Relaxed point defects in SbBi3S6 (P21/m)

Each is one defect in a periodic cell, named by the atoms that it adds and removes. Nearby atoms may have rearranged, and its site needn't be the most stable one. Unless it was free, the lattice is the bulk crystal's, which may come from another functional.

Sb in place of one Bi atom (Bi17S36Sb7, charge +1, atomic moments summing to 0.7 μB), relaxed in r2SCAN+rVV10:
60
Lattice="0.0498 0 11.1013 11.3398 0 0.1125 0 11.8833 0" pbc="T T T"
Bi 1.855 3.008 0.341
Bi 1.772 6.953 0.313
Bi 1.853 10.896 0.338
S 7.05 2.944 0.742
S 7.016 6.888 0.728
S 7.034 10.833 0.743
S 10.736 2.913 1.463
S 10.736 6.946 1.544
S 10.743 10.992 1.46
Bi 5.755 0.96 1.995
Bi 5.72 4.914 1.977
Bi 5.719 8.883 1.986
S 2.462 1.002 2.135
S 2.402 4.963 2.14
S 2.392 8.932 2.142
S 8.035 0.965 3.502
S 8.009 4.931 3.499
S 8.009 8.88 3.498
Bi 0.204 1.018 3.65
Bi 0.157 4.977 3.674
Bi 0.151 8.935 3.676
S 5.122 2.947 4.241
S 5.118 10.873 4.238
S 5.108 6.912 4.259
S 1.446 3.016 4.914
S 1.376 6.965 4.921
S 1.446 10.911 4.909
Sb 7.425 2.932 5.142
Sb 7.413 6.889 5.148
Sb 7.422 10.854 5.14
Sb 3.976 0.989 6.087
Sb 3.967 4.947 6.083
Sb 3.965 8.91 6.084
S 9.985 0.983 6.267
S 9.92 4.918 6.322
S 9.919 8.947 6.33
S 6.271 0.974 7.008
S 6.262 4.943 7.012
S 6.26 8.899 7.016
Bi 11.262 2.969 7.484
Bi 11.275 10.896 7.48
Bi 11.152 6.932 7.594
S 3.374 2.958 7.737
S 3.339 6.921 7.727
S 3.368 10.893 7.739
S 9.005 2.87 9.126
S 8.899 6.954 9.082
S 9.009 11.038 9.142
Bi 5.664 2.962 9.248
Bi 5.633 6.929 9.228
Bi 5.653 10.894 9.249
S 0.718 1.008 9.607
S 0.605 4.963 9.662
S 0.605 8.926 9.66
S 4.36 0.999 10.503
S 4.334 4.942 10.497
S 4.333 8.924 10.501
Sb 9.843 1.017 10.722
Bi 9.572 4.971 10.88
Bi 9.581 8.939 10.891

Sb in place of one Bi atom (Bi17S36Sb7, charge +5, atomic moments summing to 0.7 μB), relaxed in r2SCAN+rVV10:
60
Lattice="0.0498 0 11.1013 11.3398 0 0.1125 0 11.8833 0" pbc="T T T"
Bi 1.814 10.916 0.243
Bi 1.847 3.101 0.253
Bi 1.871 7.008 0.288
S 6.988 6.86 0.837
S 6.839 10.962 0.751
S 6.86 2.728 0.91
Sb 5.317 0.937 1.256
S 10.829 7.008 1.533
S 10.888 3.008 1.565
S 10.876 11.024 1.604
Bi 5.545 8.849 1.939
Bi 5.51 4.894 2.019
S 3.012 1.043 2.114
S 2.482 5.027 2.095
S 2.519 8.957 2.081
S 7.964 4.85 3.423
S 8.02 8.82 3.447
S 6.394 0.605 3.54
Bi 0.301 9.002 3.612
Bi 0.253 5.028 3.673
Bi 0.289 1.058 3.893
S 5.102 6.844 4.179
S 5.253 11.006 4.264
S 4.997 3.009 4.364
Sb 7.478 6.788 4.944
S 1.525 3.111 5.014
S 1.437 7.034 4.988
S 1.551 10.949 4.978
Sb 7.297 3.177 5.318
Sb 7.767 10.303 5.458
Sb 3.898 4.843 5.997
S 9.937 1.022 6.122
Sb 3.935 8.745 6.123
Sb 3.98 0.918 6.186
S 9.929 9.009 6.223
S 9.911 4.983 6.253
S 6.311 4.885 6.922
S 6.375 8.823 6.952
S 6.306 0.982 7.067
Bi 11.125 3.025 7.557
Bi 11.123 6.916 7.565
Bi 11.191 10.981 7.576
S 3.399 2.959 7.734
S 3.484 6.944 7.736
S 3.425 10.766 7.749
Bi 5.791 2.972 9.061
S 8.896 3.028 9.118
Bi 5.81 10.814 9.062
S 8.938 10.973 9.081
S 8.943 7.016 9.165
Bi 5.8 6.888 9.468
S 0.633 1.051 9.63
S 0.635 4.995 9.605
S 0.635 9.015 9.654
S 4.306 0.939 10.153
S 4.39 4.927 10.449
S 4.418 8.881 10.483
Bi 9.627 1.062 10.893
Bi 9.649 5.033 10.932
Bi 9.64 8.989 10.919

Sb in place of one Bi atom (Bi17S36Sb7, charge +3, atomic moments summing to 0.7 μB), relaxed in r2SCAN+rVV10:
60
Lattice="0.0498 0 11.1013 11.3398 0 0.1125 0 11.8833 0" pbc="T T T"
Bi 1.792 3.065 0.317
Bi 1.834 7.011 0.301
Bi 1.783 10.962 0.282
S 6.994 10.914 0.702
S 6.964 2.775 0.769
S 6.993 6.878 0.824
Sb 5.551 0.925 1.471
S 10.778 3.056 1.532
S 10.798 7.018 1.531
S 10.78 10.983 1.553
Bi 5.667 8.91 1.996
S 2.516 1.08 2.088
Bi 5.617 4.897 2.06
S 2.468 5.026 2.115
S 2.521 8.989 2.096
S 7.981 4.758 3.448
S 8.063 8.736 3.489
Bi 0.295 9.003 3.602
S 7.117 0.513 3.686
Bi 0.29 1.067 3.665
Bi 0.223 5.064 3.661
S 5.122 6.797 4.188
S 5.525 11.156 4.204
S 4.935 2.99 4.335
S 1.518 10.993 4.927
S 1.453 3.082 4.965
Sb 7.473 6.634 5.021
S 1.444 7.041 4.968
Sb 7.2 2.847 5.315
Sb 7.766 10.275 5.432
Sb 3.914 4.852 5.979
Sb 3.891 0.984 6.152
S 9.909 1.024 6.172
S 9.91 5.008 6.248
Sb 3.98 8.833 6.163
S 9.962 9.001 6.226
S 6.264 4.839 6.933
S 6.367 8.812 7.003
S 6.225 1.01 7.065
Bi 11.108 3.007 7.498
Bi 11.206 11 7.519
Bi 11.15 6.919 7.596
S 3.448 7.02 7.745
S 3.335 2.95 7.764
S 3.406 10.801 7.765
S 8.938 10.965 9.04
Bi 5.708 2.991 9.125
S 8.872 3.059 9.083
S 8.908 7.025 9.094
Bi 5.762 10.814 9.159
Bi 5.747 6.889 9.402
S 0.624 1.064 9.604
S 0.6 5.053 9.59
S 0.623 8.985 9.624
S 4.333 0.94 10.346
S 4.353 4.961 10.473
S 4.43 8.907 10.529
Bi 9.598 1.081 10.829
Bi 9.606 5.05 10.883
Bi 9.626 9.002 10.859

Sb in place of one S atom (Bi18S35Sb7, charge +1), loosely relaxed in r2SCAN+rVV10:
60
Lattice="0.0498 0 11.1013 11.3398 0 0.1125 0 11.8833 0" pbc="T T T"
Bi 1.827 2.994 0.282
Bi 1.867 6.924 0.334
Bi 1.813 10.844 0.309
S 7.083 2.964 0.676
S 7.023 6.915 0.724
S 7.014 10.833 0.741
S 10.797 2.979 1.524
S 10.752 6.83 1.549
S 10.806 10.895 1.63
Bi 5.72 4.921 1.946
Bi 5.79 0.988 1.97
Bi 5.658 8.888 1.98
S 2.455 0.992 2.112
S 2.471 4.935 2.138
S 2.427 8.888 2.182
Bi 0.228 1.04 3.423
S 8.053 0.998 3.489
S 8.039 4.959 3.456
S 7.99 8.896 3.474
Bi 0.212 5.012 3.638
Bi 0.18 8.972 3.756
S 5.067 2.963 4.172
S 5.118 6.904 4.226
S 5.088 10.904 4.178
S 1.534 3.004 4.821
S 1.451 6.955 4.959
S 1.286 11.004 4.989
Sb 7.382 3 5.086
Sb 7.433 6.932 5.108
Sb 7.378 10.855 5.12
Sb 3.93 0.989 6.034
Sb 3.988 4.987 6.064
Sb 3.937 8.905 6.076
S 9.991 4.973 6.31
S 9.923 8.918 6.316
Sb 9.53 1.261 6.758
S 6.225 0.971 6.954
S 6.28 4.94 7
S 6.256 8.927 6.951
Bi 0.3 3.155 7.18
Bi 11.199 6.963 7.524
S 3.392 2.954 7.701
S 3.385 6.945 7.73
S 3.353 10.888 7.714
Bi 11.228 10.864 7.678
S 8.861 2.539 8.828
S 8.952 6.952 9.124
Bi 5.705 2.939 9.211
Bi 5.693 6.927 9.228
S 8.938 10.778 9.168
Bi 5.637 10.896 9.223
S 0.641 0.955 9.705
S 0.659 4.986 9.704
S 0.602 8.878 9.795
S 4.36 0.999 10.493
S 4.373 4.965 10.47
S 4.341 8.911 10.481
Bi 9.592 0.915 10.883
Bi 9.68 5.075 10.964
Bi 9.538 8.883 10.954

Sb in place of one S atom (Bi18S35Sb7, charge +3), loosely relaxed in r2SCAN+rVV10:
60
Lattice="0.0498 0 11.1013 11.3398 0 0.1125 0 11.8833 0" pbc="T T T"
Bi 1.863 3.007 0.337
Bi 1.84 10.848 0.325
Bi 1.93 6.939 0.36
S 7.077 2.976 0.652
S 7.07 6.901 0.7
S 7.06 10.838 0.672
S 10.694 6.906 1.379
S 10.778 2.994 1.505
S 10.774 10.867 1.527
Bi 5.726 4.929 1.933
Bi 5.72 8.896 1.938
Bi 5.826 0.982 1.954
S 2.421 0.985 2.129
S 2.41 4.96 2.154
S 2.407 8.874 2.161
Bi 0.181 1.019 3.42
S 8.073 0.983 3.5
S 8.012 4.941 3.514
S 8.008 8.902 3.502
Bi 0.115 4.951 3.782
Bi 0.113 8.929 3.764
S 5.069 2.946 4.166
S 5.119 6.926 4.228
S 5.061 10.913 4.151
S 1.367 2.935 4.905
S 1.433 6.944 4.917
S 1.347 10.962 4.898
Sb 7.344 2.999 5.112
Sb 7.339 10.831 5.081
Sb 7.411 6.907 5.168
Sb 3.841 1.025 5.999
Sb 3.941 5.036 6.01
Sb 3.933 8.904 6.034
S 10.052 8.987 6.347
S 10.061 4.858 6.353
S 6.109 0.998 6.989
S 6.231 4.93 6.961
S 6.226 8.948 6.969
Sb 9.122 0.913 7.148
Bi 11.252 6.934 7.512
Bi 0.268 10.861 7.467
Bi 0.232 3.007 7.553
S 3.278 3.001 7.684
S 3.37 6.944 7.699
S 3.278 10.892 7.684
S 8.966 2.741 8.865
S 8.849 11.083 8.929
S 8.965 6.929 9.04
Bi 5.592 2.964 9.226
Bi 5.683 6.941 9.207
Bi 5.63 10.913 9.243
S 0.661 4.922 9.605
S 0.653 8.912 9.647
S 0.661 0.961 9.718
S 4.33 1.006 10.517
S 4.337 5.002 10.485
S 4.337 8.888 10.487
Bi 9.634 5.046 10.869
Bi 9.646 8.798 10.888
Bi 9.647 0.983 10.998

Sb in place of one S atom (Bi18S35Sb7, charge +5), loosely relaxed in r2SCAN+rVV10:
60
Lattice="0.0498 0 11.1013 11.3398 0 0.1125 0 11.8833 0" pbc="T T T"
Bi 1.715 3.024 0.12
Bi 1.868 7.121 0.227
Bi 1.835 10.83 0.238
S 7.115 2.915 0.704
S 7.108 6.857 0.736
S 7.08 10.878 0.762
S 10.782 3.006 1.522
S 10.87 6.963 1.525
S 10.855 10.981 1.566
Bi 5.759 0.942 1.816
Bi 5.829 4.939 1.861
Bi 5.763 8.876 2.123
S 2.51 8.964 2.108
S 2.486 1.14 2.245
S 2.43 4.906 2.211
S 8.07 8.797 3.497
Bi 0.031 0.961 3.562
S 7.997 0.98 3.605
Sb 3.286 3.05 3.603
S 7.943 4.739 3.624
Bi 0.226 8.981 3.64
Bi 11.336 5.101 3.713
S 5.171 10.782 4.236
S 5.123 6.907 4.284
S 1.423 6.952 4.882
S 1.405 11.007 4.911
S 1.282 3.062 4.954
Sb 7.453 6.701 5.193
Sb 7.485 10.653 5.169
Sb 7.919 2.624 5.475
Sb 4.078 8.903 5.931
Sb 3.989 0.983 6.239
Sb 3.977 5.013 6.245
S 9.987 1.1 6.262
S 9.977 4.932 6.283
S 9.973 8.919 6.253
S 6.337 0.998 7.002
S 6.298 4.875 7.008
S 6.294 8.893 7.016
Bi 11.254 6.935 7.417
Bi 11.215 10.877 7.468
S 3.389 6.879 7.742
S 3.406 10.986 7.715
S 3.343 2.944 7.818
Bi 11.196 3.023 7.798
S 8.946 3.019 9.105
S 9.004 7.003 9.079
S 8.975 10.918 9.072
Bi 5.74 6.901 9.237
Bi 5.746 10.837 9.234
Bi 5.689 2.962 9.275
S 0.633 1.014 9.66
S 0.65 5.008 9.661
S 0.725 8.993 9.696
S 4.402 8.896 10.447
S 4.402 0.961 10.525
S 4.385 4.95 10.525
Bi 9.569 8.958 10.82
Bi 9.584 1.023 10.907
Bi 9.594 5.049 10.913

Sb in place of one S atom (Bi18S35Sb7, charge +7), relaxed in r2SCAN+rVV10:
60
Lattice="0.0498 0 11.1013 11.3398 0 0.1125 0 11.8833 0" pbc="T T T"
Bi 1.724 2.912 0.128
Bi 1.829 7 0.197
Bi 1.8 10.733 0.257
S 7.02 10.86 0.703
S 7.163 2.942 0.777
S 7.13 6.957 0.863
S 10.8 2.95 1.531
S 10.875 6.866 1.545
S 10.842 10.863 1.572
Bi 5.744 0.946 1.794
Bi 5.866 4.962 1.933
Bi 5.534 8.931 1.959
S 2.501 8.845 2.096
S 2.436 1.03 2.209
S 2.559 4.798 2.217
Bi 0.123 5.028 3.509
S 7.892 0.96 3.623
Sb 3.297 2.864 3.593
S 8.079 5.036 3.584
S 7.954 9.219 3.615
Bi 0.221 8.878 3.685
Bi 11.316 0.865 3.766
S 4.731 10.915 4.035
S 5.149 7.016 4.276
S 1.445 6.879 4.947
S 1.398 10.908 4.91
S 1.311 2.951 4.963
Sb 6.916 11.072 4.96
Sb 7.473 7.224 5.2
Sb 7.978 3.468 5.531
Sb 3.928 8.901 5.927
Sb 4.083 5.066 6.141
S 10.037 4.776 6.241
S 9.957 8.837 6.25
Sb 3.865 0.928 6.324
S 9.914 0.928 6.279
S 6.327 0.891 6.836
S 6.344 9.197 6.756
S 6.432 4.952 6.986
Bi 11.204 10.85 7.432
Bi 11.217 6.929 7.478
S 3.587 6.915 7.707
Bi 11.178 2.81 7.778
S 3.481 2.989 7.801
S 3.345 10.884 7.79
S 8.956 2.909 9.114
S 8.992 6.919 9.083
S 8.967 10.826 9.095
Bi 5.772 2.978 9.321
Bi 5.772 10.91 9.255
Bi 5.901 6.929 9.408
S 0.661 4.901 9.638
S 0.625 0.91 9.684
S 0.711 8.858 9.694
S 4.418 8.87 10.436
S 4.411 1.003 10.469
S 4.52 4.978 10.524
Bi 9.563 8.877 10.839
Bi 9.568 0.894 10.936
Bi 9.631 4.913 10.907

Sb in place of one S atom (Bi18S35Sb7, charge -1), loosely relaxed in r2SCAN+rVV10:
60
Lattice="0.0498 0 11.1013 11.3398 0 0.1125 0 11.8833 0" pbc="T T T"
Bi 1.817 2.965 0.345
Bi 1.814 6.954 0.314
Bi 1.795 10.862 0.315
S 7.032 2.944 0.712
S 7.122 7.005 0.681
S 7.121 10.775 0.682
S 10.778 6.933 1.537
S 10.766 10.889 1.543
S 10.781 2.97 1.554
Bi 5.748 8.898 1.95
Bi 5.717 0.953 1.952
Bi 5.73 4.972 1.957
S 2.434 0.958 2.121
S 2.448 4.967 2.118
S 2.441 8.908 2.138
S 8.051 0.956 3.459
S 8.061 4.966 3.459
S 8.028 8.911 3.521
Bi 0.176 0.984 3.655
Bi 0.186 4.985 3.663
Bi 0.197 8.922 3.674
Sb 4.842 2.966 4.106
S 5.114 6.906 4.227
S 5.104 10.913 4.24
S 1.388 2.986 4.928
S 1.457 6.954 4.927
S 1.448 10.906 4.926
Sb 7.5 2.963 5.088
Sb 7.407 6.912 5.135
Sb 7.406 10.898 5.133
Sb 3.914 0.997 6.096
Sb 3.918 4.958 6.098
Sb 3.93 8.924 6.18
S 9.963 0.935 6.285
S 9.97 4.957 6.282
S 9.967 8.887 6.294
S 6.228 0.982 7.018
S 6.233 4.972 7.014
S 6.278 8.909 6.999
Bi 11.168 2.948 7.538
Bi 11.227 6.926 7.56
Bi 11.221 10.862 7.552
S 3.343 2.981 7.749
S 3.354 7.035 7.833
S 3.358 10.792 7.829
S 8.926 2.973 9.068
S 8.962 6.922 9.059
S 8.958 10.898 9.061
Bi 5.679 2.983 9.203
Bi 5.68 6.963 9.234
Bi 5.69 10.89 9.243
S 0.626 0.992 9.66
S 0.63 4.939 9.659
S 0.614 8.903 9.662
S 4.36 1.015 10.471
S 4.37 4.981 10.462
S 4.373 8.943 10.566
Bi 9.59 0.983 10.869
Bi 9.598 4.955 10.869
Bi 9.536 8.905 10.879

Sb in place of one S atom (Bi18S35Sb7, charge +2, atomic moments summing to 0.6 μB), loosely relaxed in r2SCAN+rVV10:
60
Lattice="0.0498 0 11.1013 11.3398 0 0.1125 0 11.8833 0" pbc="T T T"
Bi 1.827 2.999 0.264
Bi 1.845 10.868 0.322
Bi 1.893 6.9 0.363
S 7.071 2.959 0.689
S 7.054 6.899 0.724
S 7.06 10.824 0.712
S 10.797 2.999 1.513
S 10.743 6.904 1.486
S 10.796 10.9 1.565
Bi 5.71 4.917 1.936
Bi 5.814 0.964 1.965
Bi 5.71 8.885 1.984
S 2.442 1.001 2.108
S 2.451 4.954 2.138
S 2.427 8.912 2.167
Bi 0.207 1.029 3.415
S 8.081 0.984 3.507
S 8.031 4.938 3.481
S 8.018 8.889 3.503
Bi 0.166 5.023 3.663
Bi 0.173 8.982 3.751
S 5.073 2.941 4.168
S 5.131 6.902 4.231
S 5.098 10.891 4.18
S 1.479 3.001 4.821
S 1.447 6.967 4.929
S 1.282 11.018 4.973
Sb 7.375 2.994 5.071
Sb 7.434 6.925 5.141
Sb 7.372 10.832 5.142
Sb 3.898 0.963 6.032
Sb 3.984 4.963 6.056
Sb 3.939 8.863 6.052
S 10.013 4.926 6.304
S 9.999 8.924 6.344
Sb 9.352 1.298 6.937
S 6.185 0.955 6.973
S 6.28 4.903 6.987
S 6.251 8.91 6.953
Bi 0.315 3.109 7.236
Bi 11.234 6.918 7.52
S 3.368 2.943 7.696
S 3.39 6.919 7.719
Bi 11.356 10.784 7.736
S 3.322 10.857 7.709
S 8.802 2.682 8.915
S 8.959 6.951 9.08
S 8.968 10.906 9.066
Bi 5.694 2.925 9.223
Bi 5.695 6.921 9.235
Bi 5.621 10.879 9.227
S 0.634 0.995 9.692
S 0.66 4.992 9.689
S 0.613 8.939 9.669
S 4.359 0.97 10.514
S 4.366 4.971 10.481
S 4.351 8.888 10.494
Bi 9.61 0.956 10.941
Bi 9.663 5.103 10.946
Bi 9.547 8.914 10.87

Sb in place of one S atom (Bi18S35Sb7, charge +4, atomic moments summing to 0.6 μB), loosely relaxed in r2SCAN+rVV10:
60
Lattice="0.0498 0 11.1013 11.3398 0 0.1125 0 11.8833 0" pbc="T T T"
Bi 1.862 2.987 0.33
Bi 1.851 10.878 0.328
Bi 1.954 6.931 0.39
S 7.071 2.982 0.649
S 7.076 6.9 0.69
S 7.055 10.831 0.672
S 10.702 6.916 1.365
S 10.777 2.993 1.501
S 10.78 10.869 1.521
Bi 5.717 4.937 1.916
Bi 5.713 8.889 1.93
Bi 5.832 0.984 1.968
S 2.425 0.988 2.137
S 2.414 4.96 2.146
S 2.41 8.88 2.15
Bi 0.175 1.018 3.424
S 8.097 0.983 3.476
S 8.019 4.957 3.498
S 8.03 8.883 3.484
Bi 0.124 4.947 3.78
Bi 0.125 8.938 3.772
S 5.084 2.944 4.169
S 5.119 6.923 4.23
S 5.086 10.911 4.154
S 1.375 2.929 4.911
S 1.444 6.945 4.907
S 1.354 10.972 4.908
Sb 7.372 10.786 5.033
Sb 7.371 3.041 5.057
Sb 7.402 6.908 5.192
Sb 3.855 1.022 5.999
Sb 3.943 5.03 6.007
Sb 3.938 8.889 6.02
S 10.06 4.87 6.345
S 10.075 8.981 6.356
S 6.238 4.925 6.95
S 6.234 8.95 6.954
S 6.162 0.989 7.063
Sb 8.923 0.918 7.219
Bi 11.27 6.926 7.504
Bi 0.288 10.799 7.511
Bi 0.227 3.061 7.558
S 3.276 2.983 7.678
S 3.373 6.942 7.69
S 3.266 10.89 7.68
S 8.938 2.757 8.874
S 8.839 11.064 8.944
S 8.969 6.93 9.028
Bi 5.685 6.943 9.191
Bi 5.59 2.973 9.25
Bi 5.622 10.904 9.282
S 0.635 4.884 9.568
S 0.641 8.961 9.589
S 0.637 0.974 9.705
S 4.329 1.008 10.528
S 4.325 5.016 10.484
S 4.331 8.874 10.494
Bi 9.606 5.068 10.878
Bi 9.628 8.791 10.881
Bi 9.653 0.985 11.045

Sb in place of one S atom (Bi18S35Sb7, charge +6, atomic moments summing to 0.7 μB), loosely relaxed in r2SCAN+rVV10:
60
Lattice="0.0498 0 11.1013 11.3398 0 0.1125 0 11.8833 0" pbc="T T T"
Bi 1.711 2.905 0.121
Bi 1.838 7.001 0.196
Bi 1.817 10.722 0.243
S 7.128 2.991 0.734
S 7.056 10.9 0.717
S 7.103 6.961 0.809
S 10.785 2.931 1.528
S 10.87 6.849 1.536
S 10.846 10.859 1.564
Bi 5.782 0.972 1.831
Bi 5.781 4.993 1.837
Bi 5.639 8.95 2.042
S 2.504 8.839 2.095
S 2.441 1.024 2.219
S 2.498 4.783 2.215
Bi 0.062 5.008 3.524
S 8.018 9.103 3.525
S 7.936 1.127 3.573
Sb 3.278 2.875 3.605
S 8.022 5.028 3.587
Bi 11.323 0.864 3.746
Bi 0.233 8.863 3.66
S 5.003 10.929 4.189
S 5.144 7.04 4.272
S 1.422 6.842 4.92
S 1.421 10.902 4.889
S 1.285 2.948 4.965
Sb 7.283 11.122 5.054
Sb 7.462 7.201 5.19
Sb 7.927 3.417 5.482
Sb 4.025 8.921 5.951
Sb 4.018 5.02 6.185
S 9.966 8.84 6.249
S 9.923 0.901 6.274
Sb 3.937 0.966 6.299
S 10.001 4.757 6.251
S 6.31 0.994 6.986
S 6.38 4.956 6.973
S 6.298 9.005 6.958
Bi 11.242 10.833 7.424
Bi 11.211 6.904 7.464
S 3.465 6.865 7.718
Bi 11.167 2.819 7.789
S 3.388 3.02 7.817
S 3.365 10.95 7.771
S 8.938 2.899 9.11
S 8.978 6.9 9.068
S 8.983 10.816 9.082
Bi 5.751 10.921 9.221
Bi 5.721 2.986 9.28
Bi 5.803 6.983 9.28
S 0.641 4.883 9.625
S 0.63 0.9 9.679
S 0.719 8.85 9.684
S 4.399 8.902 10.446
S 4.404 1.02 10.497
S 4.444 5.008 10.521
Bi 9.566 8.857 10.819
Bi 9.571 0.877 10.923
Bi 9.61 4.904 10.899

S in place of one Bi atom (Bi17S37Sb6, charge +1), relaxed in r2SCAN+rVV10:
60
Lattice="0.0498 0 11.1013 11.3398 0 0.1125 0 11.8833 0" pbc="T T T"
Bi 1.81 2.97 0.205
Bi 1.829 6.907 0.326
Bi 1.834 10.906 0.338
S 7.118 2.956 0.658
S 7.036 6.944 0.72
S 7.039 10.84 0.717
S 10.821 2.976 1.531
S 10.764 6.971 1.514
S 10.767 10.847 1.517
Bi 5.811 1.001 1.958
Bi 5.803 4.919 1.956
Bi 5.669 8.901 1.979
S 2.467 0.973 2.089
S 2.466 4.965 2.087
S 2.431 8.906 2.162
S 8.068 0.976 3.499
S 8.066 4.954 3.496
S 8.001 8.906 3.499
Bi 0.31 1.079 3.614
Bi 0.315 4.887 3.619
Bi 0.189 8.929 3.758
S 5.089 2.967 4.171
S 5.123 6.912 4.211
S 5.127 10.912 4.211
S 1.498 2.978 4.927
S 1.373 6.905 4.995
S 1.366 10.954 4.989
Sb 7.384 2.957 5.116
Sb 7.414 6.938 5.129
Sb 7.415 10.855 5.134
Sb 3.918 1.024 6.059
Sb 3.922 4.961 6.063
Sb 3.931 8.934 6.065
S 9.884 1.311 6.421
S 9.896 4.586 6.42
S 10.005 8.902 6.354
S 6.225 1.002 6.977
S 6.229 4.954 6.978
S 6.244 8.92 6.963
S 10.417 2.95 7.556
S 3.315 2.98 7.719
S 3.349 6.947 7.718
Bi 11.211 6.895 7.675
S 3.345 10.897 7.716
Bi 11.217 10.905 7.684
Bi 5.588 2.986 9.12
S 8.931 2.96 9.064
S 8.914 6.893 9.074
S 8.92 10.933 9.081
Bi 5.645 6.942 9.219
Bi 5.643 10.915 9.22
S 0.575 8.904 9.517
S 0.632 0.977 9.683
S 0.633 4.958 9.675
S 4.361 1.012 10.484
S 4.357 4.977 10.486
S 4.344 8.936 10.481
Bi 9.539 8.911 10.841
Bi 9.661 0.897 10.988
Bi 9.66 5.047 10.985

S in place of one Bi atom (Bi17S37Sb6, charge +3), relaxed in r2SCAN+rVV10:
60
Lattice="0.0498 0 11.1013 11.3398 0 0.1125 0 11.8833 0" pbc="T T T"
Bi 1.817 2.973 0.169
Bi 1.836 6.92 0.331
Bi 1.837 10.906 0.367
S 7.105 2.959 0.652
S 7.04 6.943 0.765
S 7.046 10.861 0.777
S 10.833 2.974 1.507
S 10.778 6.966 1.53
S 10.77 10.856 1.537
Bi 5.778 1.013 1.938
Bi 5.771 4.915 1.93
Bi 5.664 8.908 2.024
S 2.483 0.993 2.092
S 2.495 4.951 2.078
S 2.451 8.909 2.179
S 8.073 1.042 3.511
Bi 0.319 4.913 3.543
S 8.064 4.92 3.505
S 8.007 8.909 3.511
Bi 0.293 1.067 3.55
Bi 0.195 8.93 3.763
S 5.096 2.991 4.175
S 5.123 6.909 4.217
S 5.139 10.936 4.217
S 1.451 2.979 4.909
S 1.35 6.882 5.002
S 1.326 10.985 4.996
Sb 7.364 2.987 5.102
Sb 7.408 6.958 5.141
Sb 7.424 10.873 5.141
Sb 3.941 8.912 6.041
Sb 3.911 1.018 6.058
Sb 3.896 4.942 6.067
S 9.911 1.328 6.426
S 9.94 4.531 6.412
S 10.008 8.886 6.354
S 6.239 1.048 6.941
S 6.227 4.904 6.943
S 6.263 8.903 6.931
S 10.402 2.929 7.599
S 3.297 2.976 7.721
S 3.378 6.939 7.709
Bi 11.194 6.89 7.7
S 3.382 10.906 7.7
Bi 11.204 10.877 7.709
Bi 5.593 2.982 9.127
S 8.896 2.961 9.078
S 8.897 6.888 9.083
S 8.907 10.92 9.089
Bi 5.672 6.945 9.215
Bi 5.657 10.913 9.22
S 0.57 8.891 9.529
S 0.632 0.959 9.687
S 0.629 4.969 9.69
S 4.365 0.998 10.479
S 4.368 4.986 10.468
S 4.374 8.936 10.456
Bi 9.521 8.903 10.842
Bi 9.654 0.892 10.984
Bi 9.648 5.045 10.993

S in place of one Bi atom (Bi17S37Sb6, charge -1), relaxed in r2SCAN+rVV10:
60
Lattice="0.0498 0 11.1013 11.3398 0 0.1125 0 11.8833 0" pbc="T T T"
Bi 1.767 2.992 0.406
Bi 1.793 6.923 0.357
Bi 1.82 10.919 0.465
S 7.157 3.145 0.585
S 6.975 6.922 0.756
S 6.879 11.114 0.754
S 5.25 0.407 1.202
S 10.728 2.993 1.59
S 10.772 6.928 1.587
S 10.754 10.89 1.608
Bi 5.717 4.856 1.875
Bi 5.695 8.936 1.985
S 2.364 1.027 2.203
S 2.449 4.954 2.177
S 2.459 8.895 2.192
S 8.059 8.94 3.398
S 8.06 1.018 3.462
S 8.042 4.925 3.462
Bi 0.085 0.998 3.697
Bi 0.2 4.975 3.729
Bi 0.189 8.915 3.722
S 5.144 6.972 4.206
S 5.149 2.994 4.306
S 5.151 10.863 4.251
S 1.433 2.98 4.946
Sb 7.466 6.881 5.039
S 1.452 6.954 4.982
S 1.409 10.925 4.968
Sb 7.493 10.968 5.022
Sb 7.491 2.873 5.089
Sb 4.034 1.087 5.975
Sb 4.011 8.975 5.976
Sb 4.028 4.898 6.078
S 9.984 4.906 6.337
S 9.945 8.877 6.313
S 9.982 0.97 6.377
S 6.323 0.982 6.956
S 6.315 5.037 7.02
S 6.269 8.887 7.031
Bi 11.304 2.954 7.591
Bi 11.201 6.899 7.607
Bi 11.191 10.854 7.58
S 3.448 2.93 7.738
S 3.357 6.948 7.709
S 3.402 10.942 7.679
Bi 5.7 10.783 8.97
S 9.013 2.945 9.07
S 8.912 6.928 9.093
S 8.916 10.864 9.134
Bi 5.582 6.949 9.174
Bi 5.871 3.079 9.298
S 0.635 0.964 9.703
S 0.62 4.955 9.689
S 0.605 8.892 9.724
S 4.449 0.967 10.485
S 4.328 4.912 10.483
S 4.366 8.982 10.482
Bi 9.583 0.957 10.903
Bi 9.501 4.876 10.91
Bi 9.589 8.811 10.909
